Relaxed structures from a DFT study of interstitial Li at the single Shockley stacking fault (4,2) on (0001) in SiC (P63mc)

They can include metastable forms and reference structures, such as a clean host or a free molecule. Learned potentials proposed many of the starting structures, and made any amorphous part.

A guest at one site (C144LiSi144, charge +1), relaxed in r2SCAN:
289
Lattice="9.2357 -5.3322 0 0 10.6644 0 -1.5393 -0.8887 30.214" pbc="T T T"
Si 7.697 -2.67 0.004
Si 3.079 -0.003 0.004
Si 6.158 -0.003 0.004
Si 1.54 2.663 0.004
Si 4.618 2.663 0.004
Si 7.697 2.663 0.005
Si 0.001 5.329 0.004
Si 3.079 5.329 0.004
Si 6.158 5.329 0.004
Si 1.54 7.995 0.004
Si 4.618 7.995 0.005
Si 0.001 10.661 0.004
C 4.618 -2.67 1.895
C 7.697 -2.67 1.895
C 0.001 -0.003 1.895
C 3.079 -0.003 1.895
C 6.158 -0.003 1.895
C 1.54 2.663 1.895
C 4.618 2.663 1.895
C 7.697 2.663 1.895
C 0.001 5.329 1.895
C 3.079 5.329 1.895
C 6.158 5.329 1.895
C 1.54 7.995 1.895
Si 6.158 -3.558 2.52
Si 1.54 -0.892 2.52
Si 4.618 -0.892 2.52
Si 7.697 -0.892 2.52
Si 0.001 1.774 2.52
Si 3.079 1.774 2.52
Si 6.158 1.774 2.52
Si 1.54 4.44 2.52
Si 4.618 4.44 2.52
Si 7.697 4.44 2.52
Si 0.001 7.106 2.52
Si 3.079 7.106 2.52
C 6.158 -3.558 4.407
C 1.54 -0.892 4.407
C 4.618 -0.892 4.407
C 7.697 -0.892 4.407
C 0.001 1.774 4.407
C 3.079 1.774 4.407
C 6.158 1.774 4.407
C 1.54 4.44 4.407
C 4.618 4.44 4.407
C 7.697 4.44 4.407
C 0.001 7.106 4.407
C 3.079 7.106 4.407
Si 7.697 -4.447 5.031
Si 3.079 -1.781 5.032
Si 6.158 -1.781 5.032
Si 1.54 0.885 5.031
Si 4.618 0.885 5.032
Si 7.697 0.885 5.032
Si 0.001 3.551 5.031
Si 3.079 3.551 5.032
Si 6.158 3.551 5.032
Si 1.54 6.217 5.032
Si 4.618 6.218 5.032
Si 0.001 8.884 5.032
C 7.697 -4.447 6.921
C 3.079 -1.781 6.921
C 6.158 -1.781 6.921
C 1.54 0.885 6.921
C 4.618 0.885 6.921
C 7.697 0.885 6.921
C 0 3.551 6.921
C 3.079 3.551 6.921
C 6.158 3.551 6.921
C 1.54 6.217 6.921
C 4.618 6.217 6.921
C 0 8.884 6.921
Si 4.618 -2.67 7.548
Si 7.697 -2.67 7.547
Si 0.001 -0.003 7.547
Si 3.079 -0.003 7.548
Si 6.158 -0.003 7.548
Si 1.54 2.663 7.547
Si 4.618 2.663 7.548
Si 7.697 2.663 7.548
Si 0.001 5.329 7.548
Si 3.079 5.329 7.548
Si 6.158 5.329 7.548
Si 1.54 7.995 7.548
C 4.618 -2.67 9.445
C 7.697 -2.67 9.444
C 0.001 -0.003 9.444
C 3.079 -0.003 9.445
C 6.158 -0.004 9.445
C 1.539 2.662 9.444
C 4.618 2.663 9.445
C 7.697 2.663 9.445
C 0.001 5.329 9.445
C 3.079 5.329 9.445
C 6.158 5.329 9.445
C 1.54 7.995 9.445
Si 7.697 -4.447 10.062
Si 3.079 -1.781 10.063
Si 6.158 -1.781 10.062
Si 1.54 0.885 10.062
Si 4.618 0.885 10.063
Si 7.697 0.885 10.063
Si 0 3.551 10.062
Si 3.078 3.551 10.062
Si 6.158 3.551 10.063
Si 1.54 6.217 10.063
Si 4.618 6.218 10.063
Si 0 8.884 10.062
C 7.697 -4.447 11.957
C 3.079 -1.781 11.957
C 6.159 -1.782 11.955
C 1.54 0.885 11.957
C 4.619 0.885 11.957
C 7.697 0.885 11.957
C 0.001 3.551 11.957
C 3.078 3.55 11.955
C 6.157 3.551 11.957
C 1.54 6.218 11.957
C 4.618 6.217 11.957
C 0.001 8.885 11.955
Si 6.158 -3.558 12.575
Si 1.54 -0.892 12.575
Si 4.621 -0.894 12.573
Si 7.697 -0.893 12.575
Si 0 1.774 12.575
Si 3.079 1.774 12.575
Si 6.158 1.774 12.577
Si 1.54 4.44 12.575
Si 4.616 4.438 12.573
Si 7.697 4.44 12.575
Si 0 7.109 12.573
Si 3.079 7.106 12.577
C 6.158 -3.56 14.473
C 1.541 -0.891 14.473
C 4.625 -0.896 14.467
C 7.698 -0.892 14.473
C 0 1.774 14.473
C 3.078 1.772 14.473
C 6.158 1.774 14.474
C 1.538 4.44 14.473
C 4.611 4.436 14.467
C 7.696 4.441 14.473
C 0 7.114 14.467
C 3.079 7.106 14.474
Si 4.619 -2.672 15.093
Si 7.698 -2.67 15.089
Si 0 -0.002 15.089
Si 3.09 -0.01 15.075
Si 6.16 -0.003 15.093
Si 1.539 2.662 15.089
Si 4.617 2.661 15.093
Si 7.696 2.664 15.093
Si 0 5.341 15.075
Si 3.077 5.329 15.093
Si 6.147 5.322 15.075
Si 1.541 7.996 15.093
C 4.624 -2.675 16.988
C 7.704 -2.674 16.997
C 0.001 0.005 16.997
C 3.117 -0.025 16.969
C 6.165 -0.005 16.988
C 1.533 2.658 16.997
C 4.613 2.657 16.988
C 7.695 2.67 16.988
C 3.072 5.327 16.988
C 6.12 5.307 16.969
C 0.001 5.372 16.969
C 1.542 8.002 16.988
Si 7.622 -4.49 17.565
Si 3.087 -1.794 17.621
Si 6.156 -1.78 17.623
Si 1.614 0.842 17.565
Si 4.634 0.884 17.621
Si 7.69 0.899 17.621
Si 6.149 3.538 17.621
Si 0 3.637 17.565
Si 3.081 3.552 17.623
Si 1.547 6.231 17.621
Si 4.603 6.216 17.621
Si 0 8.881 17.623
Li 0.001 1.774 18.736
C 7.695 -4.448 19.51
C 3.075 -1.78 19.514
C 6.143 -1.772 19.518
C 1.542 0.884 19.51
C 4.615 0.888 19.514
C 7.696 0.881 19.514
C 0 3.553 19.51
C 3.094 3.56 19.518
C 6.162 3.552 19.514
C 1.541 6.213 19.514
C 4.621 6.22 19.514
C 0.001 8.866 19.518
Si 4.61 -2.669 20.15
Si 3.084 -0.007 20.15
Si 6.153 0.003 20.15
Si 4.627 2.663 20.15
Si 7.694 2.655 20.15
Si 0.001 5.334 20.15
Si 3.084 5.335 20.15
Si 6.153 5.326 20.15
Si 1.543 7.987 20.15
Si 7.648 -2.642 20.185
Si 0.001 -0.06 20.185
Si 1.588 2.69 20.185
C 4.617 -2.67 22.031
C 7.693 -2.668 22.044
C 0 -0.008 22.044
C 3.078 -0.003 22.03
C 6.157 -0.002 22.032
C 1.543 2.665 22.044
C 4.62 2.663 22.031
C 7.696 2.661 22.031
C 0 5.327 22.03
C 3.08 5.33 22.032
C 6.159 5.329 22.03
C 1.54 7.993 22.031
Si 6.151 -3.56 22.677
Si 1.545 -0.897 22.677
Si 4.619 -0.892 22.671
Si 7.695 -0.885 22.677
Si 0.001 1.774 22.674
Si 3.086 1.772 22.677
Si 6.158 1.774 22.673
Si 1.541 4.447 22.677
Si 4.618 4.44 22.671
Si 7.692 4.435 22.677
Si 0.001 7.106 22.671
Si 3.079 7.106 22.673
C 6.157 -3.559 24.56
C 1.541 -0.893 24.56
C 4.618 -0.892 24.558
C 7.697 -0.891 24.56
C 0 1.774 24.558
C 3.08 1.773 24.56
C 6.158 1.774 24.559
C 1.54 4.441 24.56
C 4.618 4.44 24.558
C 7.696 4.439 24.56
C 0 7.106 24.558
C 3.079 7.106 24.559
Si 4.617 -2.669 25.191
Si 7.696 -2.669 25.19
Si 0 -0.004 25.19
Si 3.08 -0.004 25.191
Si 6.157 -0.003 25.191
Si 1.54 2.663 25.19
Si 4.619 2.663 25.191
Si 7.697 2.661 25.191
Si 0 5.33 25.191
Si 3.08 5.329 25.191
Si 6.157 5.328 25.191
Si 1.54 7.994 25.191
C 4.618 -2.669 27.072
C 7.697 -2.67 27.071
C 0.001 -0.003 27.071
C 3.079 -0.004 27.072
C 6.157 -0.003 27.072
C 1.54 2.663 27.071
C 4.618 2.663 27.072
C 7.697 2.662 27.072
C 0.001 5.329 27.072
C 3.079 5.329 27.072
C 6.157 5.329 27.072
C 1.54 7.995 27.072
Si 7.697 -4.447 27.702
Si 3.079 -1.781 27.702
Si 6.157 -1.781 27.702
Si 1.54 0.885 27.702
Si 4.618 0.885 27.702
Si 7.697 0.885 27.702
Si 0 3.551 27.702
Si 3.079 3.551 27.702
Si 6.158 3.551 27.702
Si 1.54 6.217 27.702
Si 4.618 6.218 27.702
Si 0 8.883 27.702
C 7.697 -4.447 29.585
C 3.079 -1.781 29.585
C 6.158 -1.781 29.585
C 1.54 0.885 29.585
C 4.618 0.885 29.585
C 7.697 0.885 29.585
C 0.001 3.551 29.585
C 3.079 3.551 29.585
C 6.158 3.551 29.585
C 1.54 6.217 29.585
C 4.618 6.218 29.585
C 0.001 8.884 29.585

A guest at one site (C144LiSi144, charge +1), relaxed in r2SCAN:
289
Lattice="9.2357 -5.3322 0 0 10.6644 0 -1.5393 -0.8887 30.214" pbc="T T T"
Si 4.619 -2.667 0.005
Si 7.697 -2.667 0.005
Si 0.001 -0.001 0.005
Si 3.079 -0.001 0.005
Si 6.158 -0.001 0.005
Si 1.54 2.665 0.005
Si 4.619 2.665 0.005
Si 7.697 2.665 0.005
Si 0.001 5.332 0.005
Si 3.079 5.332 0.005
Si 6.158 5.332 0.005
Si 1.54 7.998 0.005
C 4.619 -2.667 1.898
C 7.697 -2.667 1.898
C 0.001 -0.001 1.898
C 3.08 -0.001 1.898
C 6.158 -0.001 1.898
C 1.54 2.665 1.898
C 4.619 2.665 1.898
C 7.697 2.665 1.898
C 0.001 5.332 1.898
C 3.08 5.332 1.898
C 6.158 5.332 1.898
C 1.54 7.998 1.898
Si 6.158 -3.555 2.52
Si 1.54 -0.889 2.52
Si 4.619 -0.889 2.52
Si 7.697 -0.889 2.52
Si 0.001 1.777 2.52
Si 3.08 1.777 2.52
Si 6.158 1.777 2.52
Si 1.54 4.443 2.52
Si 4.619 4.443 2.52
Si 7.697 4.443 2.52
Si 0.001 7.109 2.52
Si 3.08 7.109 2.52
C 6.158 -3.555 4.409
C 1.54 -0.889 4.409
C 4.619 -0.889 4.409
C 7.698 -0.889 4.409
C 0.001 1.777 4.409
C 3.08 1.777 4.409
C 6.158 1.777 4.409
C 1.54 4.443 4.409
C 4.619 4.443 4.409
C 7.697 4.443 4.409
C 0.001 7.109 4.409
C 3.08 7.109 4.409
Si 7.697 -4.444 5.032
Si 3.08 -1.778 5.032
Si 6.158 -1.778 5.032
Si 1.54 0.888 5.032
Si 4.619 0.888 5.032
Si 7.697 0.888 5.032
Si 0.001 3.554 5.032
Si 3.08 3.554 5.032
Si 6.158 3.554 5.032
Si 1.54 6.22 5.032
Si 4.619 6.22 5.032
Si 0.001 8.886 5.032
C 7.697 -4.444 6.922
C 3.08 -1.778 6.923
C 6.158 -1.778 6.922
C 1.54 0.888 6.923
C 4.619 0.888 6.923
C 7.697 0.888 6.922
C 0.001 3.554 6.923
C 3.08 3.554 6.923
C 6.158 3.554 6.923
C 1.54 6.22 6.922
C 4.619 6.22 6.922
C 0.001 8.886 6.922
Si 4.619 -2.667 7.547
Si 7.698 -2.667 7.547
Si 0.001 -0.001 7.548
Si 3.08 -0.001 7.548
Si 6.158 -0.001 7.548
Si 1.54 2.665 7.548
Si 4.619 2.665 7.548
Si 7.697 2.665 7.547
Si 0.001 5.331 7.547
Si 3.08 5.332 7.548
Si 6.158 5.331 7.547
Si 1.54 7.998 7.547
C 4.619 -2.666 9.445
C 7.698 -2.667 9.445
C 0.001 -0.001 9.447
C 3.08 -0.001 9.447
C 6.158 -0.001 9.447
C 1.54 2.665 9.447
C 4.619 2.665 9.447
C 7.697 2.665 9.445
C 0.002 5.331 9.445
C 3.08 5.332 9.447
C 6.158 5.331 9.445
C 1.54 7.998 9.445
Si 7.696 -4.445 10.062
Si 3.08 -1.779 10.062
Si 6.159 -1.779 10.062
Si 1.54 0.888 10.062
Si 4.619 0.888 10.062
Si 7.699 0.887 10.062
Si 0.001 3.554 10.062
Si 3.08 3.554 10.062
Si 6.159 3.554 10.062
Si 1.54 6.222 10.062
Si 4.619 6.222 10.062
Si 0 8.886 10.062
C 7.695 -4.446 11.956
C 3.08 -1.779 11.958
C 6.161 -1.78 11.956
C 1.539 0.887 11.961
C 4.62 0.887 11.961
C 7.7 0.886 11.956
C 0.001 3.554 11.958
C 3.08 3.555 11.961
C 6.159 3.554 11.958
C 1.541 6.223 11.956
C 4.619 6.223 11.956
C -0.002 8.885 11.956
Si 6.158 -3.556 12.578
Si 1.536 -0.894 12.57
Si 4.623 -0.894 12.57
Si 7.697 -0.889 12.579
Si -0.005 1.775 12.57
Si 3.08 1.777 12.57
Si 6.165 1.775 12.57
Si 1.538 4.449 12.57
Si 4.621 4.449 12.57
Si 7.697 4.443 12.579
Si 0.001 7.109 12.578
Si 3.08 7.109 12.579
C 6.158 -3.556 14.474
C 1.529 -0.903 14.467
C 4.63 -0.903 14.467
C 7.696 -0.889 14.476
C -0.016 1.774 14.467
C 3.08 1.777 14.473
C 6.175 1.774 14.467
C 7.699 4.443 14.476
C 1.534 4.459 14.467
C 4.625 4.459 14.467
C 0.001 7.109 14.474
C 3.08 7.108 14.476
Si 4.622 -2.677 15.102
Si 7.687 -2.664 15.102
Si 3.08 -0.069 15.053
Si -0.002 -0.003 15.101
Si 6.161 -0.003 15.101
Si 1.481 2.699 15.053
Si 4.678 2.699 15.053
Si 7.708 2.668 15.102
Si -0.006 5.339 15.102
Si 3.08 5.335 15.101
Si 6.166 5.339 15.102
Si 1.537 7.987 15.102
Li 3.08 1.777 16.364
C 4.621 -2.662 16.992
C 7.701 -2.672 16.992
C -0.016 -0.01 16.994
C 3.08 -0.004 16.995
C 6.175 -0.01 16.994
C 1.538 2.667 16.995
C 4.621 2.667 16.995
C 7.694 2.661 16.992
C 0.007 5.331 16.992
C 6.152 5.331 16.992
C 3.08 5.351 16.994
C 1.538 8.003 16.992
Si 7.687 -4.446 17.634
Si 3.08 -1.786 17.634
Si 6.165 -1.786 17.634
Si 7.708 0.886 17.634
Si -0.006 3.558 17.634
Si 6.165 3.558 17.634
Si 1.537 6.23 17.634
Si 4.622 6.23 17.634
Si -0.006 8.878 17.634
Si 1.482 0.854 17.68
Si 4.677 0.854 17.68
Si 3.08 3.622 17.68
C 7.696 -4.446 19.523
C 3.079 -1.777 19.521
C 6.16 -1.779 19.523
C 1.534 0.885 19.542
C 4.625 0.885 19.542
C 7.699 0.887 19.523
C 0.002 3.553 19.521
C 3.079 3.561 19.542
C 6.157 3.553 19.521
C 1.541 6.222 19.523
C 4.618 6.222 19.523
C -0.001 8.886 19.523
Si 4.62 -2.666 20.156
Si 7.697 -2.669 20.156
Si -0.009 -0.007 20.167
Si 3.079 -0.007 20.164
Si 6.168 -0.007 20.167
Si 1.535 2.668 20.164
Si 4.624 2.668 20.164
Si 7.697 2.664 20.156
Si 0.003 5.332 20.156
Si 3.079 5.343 20.167
Si 6.156 5.332 20.156
Si 1.539 7.999 20.156
C 4.619 -2.666 22.036
C 7.698 -2.667 22.036
C -0.002 -0.002 22.042
C 3.079 -0.001 22.04
C 6.161 -0.002 22.042
C 1.54 2.666 22.04
C 4.619 2.666 22.04
C 7.697 2.665 22.036
C 0.002 5.331 22.036
C 3.079 5.334 22.042
C 6.157 5.331 22.036
C 1.54 7.998 22.036
Si 6.158 -3.555 22.674
Si 1.539 -0.89 22.677
Si 4.62 -0.89 22.677
Si 7.7 -0.891 22.677
Si -0.001 1.776 22.677
Si 3.079 1.777 22.677
Si 6.159 1.776 22.677
Si 1.54 4.444 22.677
Si 4.619 4.444 22.677
Si 7.695 4.441 22.677
Si 0.001 7.109 22.674
Si 3.079 7.112 22.677
C 6.158 -3.555 24.562
C 1.54 -0.889 24.563
C 4.619 -0.889 24.563
C 7.698 -0.89 24.563
C 0.001 1.777 24.563
C 3.079 1.777 24.563
C 6.158 1.777 24.563
C 1.54 4.443 24.563
C 4.619 4.443 24.563
C 7.696 4.442 24.563
C 0.001 7.109 24.562
C 3.079 7.11 24.563
Si 4.619 -2.667 25.192
Si 7.697 -2.667 25.192
Si 0 -0.001 25.192
Si 3.079 -0.001 25.192
Si 6.158 -0.001 25.192
Si 1.54 2.665 25.192
Si 4.619 2.665 25.192
Si 7.697 2.665 25.192
Si 0.001 5.332 25.192
Si 3.079 5.332 25.192
Si 6.158 5.332 25.192
Si 1.54 7.998 25.192
C 4.619 -2.667 27.075
C 7.697 -2.667 27.075
C 0.001 -0.001 27.075
C 3.079 -0.001 27.075
C 6.158 -0.001 27.075
C 1.54 2.665 27.075
C 4.619 2.665 27.075
C 7.697 2.665 27.075
C 0.001 5.332 27.075
C 3.079 5.332 27.075
C 6.158 5.332 27.075
C 1.54 7.998 27.075
Si 7.697 -4.444 27.704
Si 3.079 -1.778 27.703
Si 6.158 -1.778 27.704
Si 1.54 0.888 27.703
Si 4.619 0.888 27.703
Si 7.697 0.888 27.704
Si 0.001 3.554 27.703
Si 3.079 3.554 27.703
Si 6.158 3.554 27.703
Si 1.54 6.22 27.704
Si 4.619 6.22 27.704
Si 0.001 8.886 27.704
C 7.697 -4.444 29.588
C 3.079 -1.778 29.588
C 6.158 -1.778 29.588
C 1.54 0.888 29.588
C 4.619 0.888 29.588
C 7.697 0.888 29.588
C 0.001 3.554 29.588
C 3.079 3.554 29.588
C 6.158 3.554 29.588
C 1.54 6.22 29.588
C 4.619 6.22 29.588
C 0.001 8.886 29.588

A guest at one site (C144LiSi144, charge +1), relaxed in r2SCAN:
289
Lattice="9.2357 -5.3322 0 0 10.6644 0 -1.5393 -0.8887 30.214" pbc="T T T"
Si 7.69 -2.661 0.011
Si 6.168 -0.001 0.011
Si 9.233 0.01 0.011
Si 4.625 2.671 0.011
Si 7.69 2.659 0.011
Si 3.082 5.343 0.011
Si 6.147 5.331 0.011
Si 1.54 7.991 0.011
Si 4.625 7.991 0.011
Si 3.138 -0.033 0.058
Si 1.54 2.734 0.058
Si 9.177 5.299 0.058
C 4.62 -2.666 1.901
C 7.698 -2.666 1.898
C -0.006 -0.003 1.92
C 3.085 -0.003 1.92
C 6.159 -0.001 1.901
C 1.54 2.674 1.92
C 4.617 2.666 1.898
C 7.695 2.666 1.901
C 0.001 5.335 1.901
C 3.079 5.335 1.901
C 6.156 5.331 1.901
C 1.54 8 1.898
Si 6.158 -3.556 2.534
Si 1.54 -0.894 2.542
Si 4.629 -0.894 2.545
Si 7.698 -0.887 2.534
Si -0.005 1.781 2.542
Si 3.084 1.781 2.542
Si 6.157 1.776 2.534
Si 4.617 4.445 2.534
Si 7.686 4.438 2.545
Si 1.54 4.456 2.545
Si -0.001 7.111 2.534
Si 3.08 7.111 2.534
C 6.158 -3.555 4.415
C 1.54 -0.889 4.418
C 4.621 -0.89 4.42
C 7.697 -0.889 4.415
C 0 1.778 4.418
C 3.079 1.778 4.418
C 6.157 1.778 4.415
C 1.54 4.447 4.42
C 4.617 4.444 4.415
C 7.694 4.443 4.42
C 0 7.111 4.415
C 3.079 7.111 4.415
Si 7.697 0.889 5.047
Si 4.618 6.221 5.047
Si 7.695 -4.443 5.05
Si 3.08 -1.778 5.05
Si 6.16 -1.778 5.05
Si 1.54 0.889 5.05
Si 4.62 0.889 5.05
Si 0 3.557 5.05
Si 3.079 3.557 5.05
Si 6.155 3.554 5.05
Si 1.54 6.224 5.05
Si -0.001 8.887 5.05
C 7.697 -4.443 6.93
C 3.079 -1.777 6.93
C 6.158 -1.777 6.93
C 1.54 0.889 6.93
C 4.618 0.889 6.93
C 7.697 0.889 6.929
C 0 3.556 6.93
C 3.079 3.556 6.93
C 6.157 3.555 6.93
C 1.54 6.223 6.93
C 4.618 6.221 6.929
C 0 8.887 6.93
Si 4.619 -2.666 7.565
Si 7.697 -2.666 7.566
Si 0 0 7.566
Si 3.079 0 7.566
Si 6.158 0 7.565
Si 1.54 2.667 7.566
Si 4.618 2.666 7.566
Si 7.696 2.666 7.565
Si 0 5.333 7.565
Si 3.079 5.333 7.565
Si 6.157 5.333 7.565
Si 1.54 7.999 7.566
C 4.618 -2.666 9.454
C 7.697 -2.666 9.454
C 0 0.001 9.454
C 3.079 0.001 9.454
C 6.158 0.001 9.454
C 1.54 2.667 9.454
C 4.618 2.667 9.454
C 7.697 2.667 9.454
C 0 5.333 9.454
C 3.079 5.333 9.454
C 6.157 5.333 9.454
C 1.54 7.999 9.454
Si 7.697 -4.443 10.081
Si 3.079 -1.777 10.081
Si 6.158 -1.777 10.081
Si 1.54 0.889 10.081
Si 4.618 0.889 10.081
Si 7.697 0.889 10.081
Si 0.001 3.555 10.081
Si 3.079 3.555 10.081
Si 6.157 3.555 10.081
Si 1.54 6.222 10.081
Si 4.618 6.221 10.081
Si 0 8.888 10.081
C 7.697 -4.443 11.966
C 3.079 -1.777 11.966
C 6.158 -1.777 11.966
C 1.54 0.889 11.966
C 4.618 0.889 11.966
C 7.697 0.889 11.966
C 0.001 3.555 11.966
C 3.079 3.555 11.966
C 6.158 3.555 11.966
C 1.54 6.221 11.966
C 4.618 6.221 11.966
C 0 8.888 11.966
Si 6.158 -3.554 12.593
Si 1.54 -0.888 12.593
Si 4.618 -0.888 12.593
Si 7.697 -0.888 12.593
Si 0 1.778 12.593
Si 3.079 1.778 12.593
Si 6.158 1.778 12.593
Si 1.54 4.444 12.593
Si 4.618 4.444 12.593
Si 7.697 4.444 12.593
Si 0 7.11 12.593
Si 3.079 7.11 12.593
C 6.158 -3.554 14.48
C 1.54 -0.888 14.48
C 4.618 -0.888 14.48
C 7.697 -0.888 14.48
C 0 1.778 14.48
C 3.079 1.778 14.48
C 6.158 1.778 14.48
C 1.54 4.444 14.48
C 4.618 4.444 14.48
C 7.697 4.444 14.48
C 0 7.11 14.48
C 3.079 7.11 14.48
Si 4.618 -2.666 15.104
Si 7.697 -2.666 15.104
Si 0 0.001 15.104
Si 3.079 0.001 15.104
Si 6.158 0.001 15.104
Si 1.54 2.667 15.104
Si 4.618 2.667 15.104
Si 7.697 2.667 15.104
Si 0 5.333 15.104
Si 3.079 5.333 15.104
Si 6.158 5.333 15.104
Si 1.54 7.999 15.104
C 4.618 -2.666 16.993
C 7.697 -2.666 16.993
C 0.001 0.001 16.994
C 3.079 0.001 16.993
C 6.158 0.001 16.993
C 1.54 2.667 16.993
C 4.618 2.667 16.993
C 7.697 2.667 16.993
C 0.001 5.333 16.993
C 3.079 5.333 16.993
C 6.158 5.333 16.993
C 1.54 7.999 16.993
Si 7.697 -4.443 17.621
Si 3.079 -1.777 17.62
Si 6.158 -1.777 17.62
Si 1.54 0.889 17.621
Si 4.618 0.889 17.62
Si 7.697 0.889 17.62
Si 0 3.555 17.62
Si 3.079 3.555 17.62
Si 6.158 3.555 17.62
Si 1.54 6.222 17.62
Si 4.618 6.221 17.62
Si 0 8.888 17.621
C 7.697 -4.443 19.518
C 3.079 -1.777 19.517
C 6.158 -1.777 19.517
C 1.54 0.889 19.518
C 4.618 0.889 19.517
C 7.697 0.89 19.517
C 0.001 3.555 19.517
C 3.079 3.555 19.517
C 6.158 3.555 19.517
C 1.54 6.222 19.517
C 4.619 6.221 19.517
C 0.001 8.888 19.518
Si 4.619 -2.666 20.134
Si 7.697 -2.665 20.135
Si 0.001 0.001 20.135
Si 3.079 0 20.135
Si 6.158 0.001 20.134
Si 1.54 2.667 20.135
Si 4.618 2.667 20.134
Si 7.697 2.667 20.135
Si 0.001 5.333 20.134
Si 3.079 5.333 20.134
Si 6.158 5.333 20.135
Si 1.54 7.999 20.135
C 4.619 -2.666 22.026
C 7.697 -2.665 22.029
C 0 0.001 22.029
C 3.079 0 22.029
C 6.158 0.001 22.026
C 1.54 2.667 22.029
C 4.618 2.666 22.026
C 7.696 2.667 22.029
C 0 5.333 22.026
C 3.079 5.333 22.026
C 6.157 5.332 22.029
C 1.54 7.999 22.029
Si 6.157 -3.554 22.651
Si 1.54 -0.888 22.652
Si 4.62 -0.889 22.65
Si 7.697 -0.886 22.65
Si 0 1.779 22.652
Si 3.08 1.778 22.651
Si 6.156 1.777 22.65
Si 1.54 4.446 22.65
Si 4.617 4.443 22.65
Si 7.696 4.444 22.652
Si 0 7.11 22.651
Si 3.081 7.109 22.65
C 4.621 -0.89 24.55
C 7.697 -0.885 24.55
C 6.154 1.777 24.55
C 1.539 4.447 24.55
C 4.615 4.442 24.55
C 3.082 7.109 24.55
C 6.157 -3.554 24.552
C 1.541 -0.889 24.555
C 0 1.779 24.555
C 3.079 1.778 24.552
C 7.696 4.443 24.555
C 0 7.11 24.552
Si 4.618 -2.666 25.171
Si 7.695 -2.659 25.161
Si 0 0.001 25.161
Si 3.086 -0.001 25.161
Si 6.158 0.001 25.17
Si 1.542 2.673 25.161
Si 4.618 2.667 25.171
Si 7.692 2.662 25.161
Si 0 5.333 25.171
Si 3.079 5.333 25.17
Si 6.151 5.331 25.161
Si 1.544 7.994 25.161
C 4.617 -2.665 27.067
C 7.691 -2.649 27.057
C 0 0.001 27.064
C 3.096 -0.002 27.057
C 6.158 0.001 27.065
C 1.546 2.683 27.057
C 4.619 2.667 27.067
C 7.686 2.654 27.057
C 0 5.332 27.067
C 3.079 5.333 27.065
C 6.141 5.33 27.057
C 1.551 7.986 27.057
Si 7.638 -4.409 27.644
Si 1.599 0.923 27.644
Si 0 8.819 27.644
Si 3.082 -1.779 27.692
Si 6.15 -1.769 27.693
Si 4.629 0.892 27.693
Si 7.694 0.879 27.693
Si 0 3.559 27.692
Si 3.086 3.563 27.693
Si 6.154 3.554 27.692
Si 1.543 6.211 27.693
Si 4.608 6.224 27.693
Li 0 0.001 28.954
C 7.694 -4.441 29.587
C 3.096 -1.787 29.585
C 6.163 -1.777 29.584
C 1.542 0.891 29.587
C 4.615 0.885 29.584
C 7.694 0.894 29.584
C 6.141 3.546 29.585
C 0 3.575 29.585
C 3.073 3.555 29.584
C 1.542 6.227 29.584
C 4.621 6.217 29.584
C 0 8.885 29.587
